Relaxed structures: LaAl0.5Y0.5O3/Ba0.5Ca0.5Zr0.25Hf0.75O3 on SrZr0.75Sn0.25O3(001)

Each layer is strained to the substrate's lattice, and an alloy is one ordered cell. In a superlattice, the layers' middles were held while the interfaces relaxed.

Bulk LaAl0.5Y0.5O3, strained in its (001) plane, started from a⁻a⁻c⁺ tilts (LaAl0.5Y0.5O3), relaxed in r2SCAN:
{"group": "P2_1/c", "cell": {"a": 5.79, "b": 5.79, "c": 9.819, "beta": 125.86}, "sites": [["Al", "2a", 0, 0, 0], ["La", "4e", 0.2396, 0.5387, 0.2483], ["O", "4e", 0.1384, 0.7229, 0.9485], ["O", "4e", 0.2209, 0.1935, 0.9509], ["O", "4e", 0.3256, 0.5285, 0.73], ["Y", "2d", 0.5, 0, 0.5]]}

Bulk LaAl0.5Y0.5O3, strained in its (001) plane, started from a⁻a⁻c⁻ tilts (LaAl0.5Y0.5O3), relaxed in r2SCAN:
{"group": "P-1", "cell": {"a": 5.582, "b": 5.671, "c": 5.723, "alpha": 91.88, "beta": 118.4, "gamma": 118.08}, "sites": [["Al", "1a", 0, 0, 0], ["La", "2i", 0.4894, 0.7574, 0.23], ["O", "2i", 0.1062, 0.3061, 0.8406], ["O", "2i", 0.1163, 0.8379, 0.8158], ["O", "2i", 0.4638, 0.2204, 0.3319], ["Y", "1g", 0, 0.5, 0.5]]}

A superlattice of the two layers (6 Al, 5 Ba, 6 Ca, 8 Hf, 13 La, 72 O, 7 Y and 3 Zr atoms), relaxed in r2SCAN:
120
Lattice="5.79 0 0 0 5.79 0 0.1156 0.013 48.5063" pbc="T T T"
O 4.022 0.992 0.046
Y 2.97 2.92 0.02
Zr 5.775 5.767 0.05
O 4.886 3.932 0.527
O 0.238 0.372 2.116
Ba 2.916 5.712 2.09
O 2.388 2.78 2.166
Ca 0.052 2.779 2.332
O 4.507 4.157 3.795
O 4.135 1.295 4.069
Hf 5.761 0.006 4.157
Hf 2.848 2.906 4.154
O 1.575 4.534 4.208
O 1.158 1.706 4.573
Ba 2.829 0.07 6.184
Ca 5.689 3.005 6.234
O 3.277 3.082 6.205
O 5.554 5.425 6.195
O 1.198 1.712 7.832
Zr 5.787 0.005 8.234
O 4.127 1.249 8.231
Hf 2.892 2.9 8.234
O 1.657 4.55 8.238
O 4.586 4.087 8.637
O 0.185 0.393 10.302
O 2.513 2.709 10.294
Ca 0.084 2.816 10.307
Ba 2.95 5.738 10.297
O 4.572 4.115 11.96
O 1.627 4.533 12.347
Hf 5.785 0.007 12.351
O 4.154 1.271 12.356
Hf 2.89 2.902 12.351
O 1.209 1.689 12.742
Ba 2.83 0.066 14.405
Ca 5.696 2.988 14.395
O 3.267 3.095 14.409
O 5.595 5.411 14.4
O 1.177 1.718 16.085
O 1.649 4.552 16.429
O 4.125 1.259 16.535
Hf 2.869 2.898 16.47
Zr 5.779 5.774 16.488
O 4.57 4.085 16.853
Ca 5.831 2.749 18.451
O 2.45 2.792 18.535
O 0.24 0.33 18.557
Ba 2.927 5.703 18.553
O 4.662 4.054 20.15
O 4.107 1.167 20.484
Hf 2.956 2.901 20.592
Hf 5.784 0.008 20.663
O 1.722 4.572 20.923
O 1.299 1.618 21.035
O 3.499 2.836 22.535
La 2.866 0.206 22.707
Ca 5.833 3.146 22.728
O 5.311 5.557 22.655
O 1.108 1.591 24.182
O 1.591 4.687 24.242
Y 2.879 2.896 24.627
Al 5.822 5.79 24.588
O 4.207 1.075 24.921
O 4.703 4.2 25.01
O 0.557 0.185 26.442
La 5.752 2.686 26.562
La 2.967 5.566 26.619
O 2.355 3.071 26.772
O 4.021 1.306 28.172
O 4.486 4.026 28.197
Y 5.817 0.016 28.595
Al 2.923 2.905 28.602
O 1.365 1.784 29
O 1.826 4.514 29.012
O 3.486 2.74 30.435
La 2.875 0.236 30.583
La 0.086 3.132 30.604
O 5.27 5.638 30.75
O 1.137 1.618 32.181
O 1.601 4.683 32.2
Al 5.829 0.013 32.591
Y 2.934 2.908 32.591
O 4.267 1.133 32.982
O 4.731 4.198 33.001
O 0.601 0.178 34.422
La 5.788 2.684 34.567
La 2.995 5.579 34.593
O 2.391 3.073 34.739
O 4.051 1.303 36.16
O 4.515 4.028 36.179
Y 5.848 0.013 36.57
Al 2.953 2.908 36.57
O 1.391 1.788 36.961
O 1.855 4.513 36.98
O 3.515 2.743 38.4
La 2.912 0.237 38.546
La 0.119 3.132 38.572
O 5.306 5.638 38.718
O 1.184 1.608 40.117
O 1.644 4.669 40.136
Y 2.979 2.9 40.529
Al 5.875 5.793 40.519
O 4.315 1.126 40.918
O 4.774 4.189 40.927
O 0.656 0.159 42.322
La 5.841 2.665 42.478
La 3.052 5.566 42.509
O 2.436 3.039 42.658
O 4.554 4.017 44.039
O 4.123 1.293 44.085
Y 0.122 5.758 44.434
Al 3.014 2.911 44.479
O 1.453 1.743 44.86
O 1.89 4.469 44.86
O 3.584 2.763 46.308
La 2.98 0.283 46.41
La 0.199 3.078 46.446
O 5.332 5.471 46.541
O 1.303 1.612 47.971
O 1.809 4.658 48.041
